Relaxed structures: Pmmn Cu3Al(100) on Im-3m Nb(110)

2 cells of Cu3Al(100) on 6 of Nb(110), with [001] along [1-10]; the film is strained by +3.6% and −3.0% in the plane and −0.2% along its normal. The learned potential PET-MAD placed the film on the substrate, for up to three pairs of terminations. DFT then relaxed up to 6 Å on each side of the interface, with the rest of the substrate held and the rest of the film rigid, and the same atoms of each slab alone.

The interface (12 Al, 36 Cu and 30 Nb atoms), relaxed in r2SCAN+rVV10:
78
Lattice="-3.8039 2.6897 0 -5.7058 -8.0692 0 0 0 35.84" pbc="T T F"
Nb -6.659 -5.383 6.923
Nb -3.806 -5.383 6.923
Nb -4.757 -2.694 6.923
Nb -1.904 -2.694 6.923
Nb -2.855 -0.004 6.923
Nb -0.003 -0.004 6.923
Nb -4.757 -6.726 9.148
Nb -5.708 -4.036 9.148
Nb -2.855 -4.036 9.148
Nb -3.806 -1.346 9.148
Nb -0.953 -1.346 9.148
Nb -1.904 1.343 9.148
Nb -6.657 -5.379 11.495
Nb -3.804 -5.38 11.495
Nb -4.755 -2.69 11.495
Nb -1.902 -2.69 11.495
Nb -2.853 0 11.495
Nb 0 0 11.495
Nb -8.53 -4.054 13.762
Nb -5.683 -4.045 13.759
Nb -2.858 -4.026 13.764
Nb -3.826 -1.329 13.767
Nb -0.961 -1.339 13.765
Nb -1.886 1.331 13.759
Nb -6.58 -5.435 16.037
Nb -7.559 -2.709 16.077
Nb -4.772 -2.678 16.094
Nb -1.966 -2.645 16.071
Nb -2.874 0.017 16.092
Nb -3.775 2.655 16.082
Cu -6.564 -6.955 18.366
Cu -5.129 -4.901 18.357
Al -7.817 -4.535 18.379
Cu -3.42 -3.129 18.418
Cu -6.185 -2.659 18.438
Cu -1.959 -1.086 18.41
Al -4.525 -0.811 18.427
Cu -3.318 1.362 18.44
Cu -6.462 -5.493 20.456
Cu -9.076 -5.169 20.478
Al -4.972 -3.506 20.505
Cu -7.643 -3.133 20.477
Cu -3.455 -1.566 20.546
Cu -6.107 -1.182 20.542
Al -2.127 0.503 20.509
Cu -4.698 0.803 20.541
Cu -6.396 -7.049 22.579
Cu -4.974 -5.035 22.578
Al -7.6 -4.687 22.568
Cu -3.527 -3.043 22.602
Cu -6.171 -2.683 22.598
Cu -2.086 -1.008 22.601
Al -4.707 -0.681 22.611
Cu -3.307 1.367 22.599
Cu -6.387 -5.546 24.674
Cu -9.01 -5.201 24.677
Al -4.959 -3.529 24.675
Cu -7.585 -3.186 24.675
Cu -3.534 -1.512 24.674
Cu -6.157 -1.166 24.677
Al -2.106 0.506 24.675
Cu -4.732 0.848 24.675
Cu -6.396 -7.058 26.742
Cu -4.961 -5.032 26.741
Al -7.584 -4.697 26.747
Cu -3.543 -3.023 26.742
Cu -6.146 -2.69 26.732
Cu -2.108 -0.997 26.741
Al -4.731 -0.663 26.747
Cu -3.293 1.345 26.732
Cu -6.402 -5.532 28.803
Cu -9.018 -5.196 28.799
Cu -7.59 -3.177 28.798
Cu -3.549 -1.497 28.803
Cu -6.165 -1.161 28.799
Cu -4.737 0.857 28.798
Al -4.979 -3.511 28.901
Al -2.127 0.523 28.901

The strained slab of Pmmn Cu3Al(100) alone (12 Al and 36 Cu atoms), relaxed in r2SCAN+rVV10:
48
Lattice="-3.8039 2.6897 0 -5.7058 -8.0692 0 0 0 24" pbc="T T F"
Al -7.543 -4.725 6.743
Al -4.69 -0.691 6.744
Cu -6.37 -7.073 6.838
Cu -4.939 -5.049 6.838
Cu -3.516 -3.039 6.839
Cu -6.128 -2.7 6.829
Cu -2.085 -1.015 6.839
Cu -3.275 1.335 6.829
Cu -6.397 -5.536 8.91
Cu -9.004 -5.196 8.887
Al -4.96 -3.526 8.889
Cu -7.587 -3.191 8.886
Cu -3.544 -1.502 8.911
Cu -6.151 -1.161 8.887
Al -2.107 0.509 8.889
Cu -4.734 0.844 8.887
Cu -6.389 -7.06 10.962
Cu -4.958 -5.036 10.961
Al -7.581 -4.698 10.956
Cu -3.536 -3.025 10.962
Cu -6.168 -2.672 10.954
Cu -2.105 -1.001 10.962
Al -4.728 -0.664 10.956
Cu -3.315 1.363 10.954
Cu -6.38 -5.55 13.033
Cu -9.002 -5.205 13.036
Al -4.952 -3.533 13.034
Cu -7.578 -3.19 13.034
Cu -3.527 -1.515 13.033
Cu -6.149 -1.17 13.036
Al -2.099 0.502 13.034
Cu -4.725 0.845 13.034
Cu -6.388 -7.061 15.1
Cu -4.954 -5.036 15.1
Al -7.577 -4.701 15.105
Cu -3.535 -3.027 15.1
Cu -6.139 -2.694 15.091
Cu -2.101 -1.001 15.1
Al -4.724 -0.667 15.105
Cu -3.286 1.341 15.091
Cu -6.395 -5.535 17.162
Cu -9.01 -5.2 17.157
Cu -7.582 -3.181 17.157
Cu -3.542 -1.501 17.162
Cu -6.157 -1.165 17.157
Cu -4.729 0.853 17.157
Al -4.972 -3.515 17.26
Al -2.119 0.519 17.26
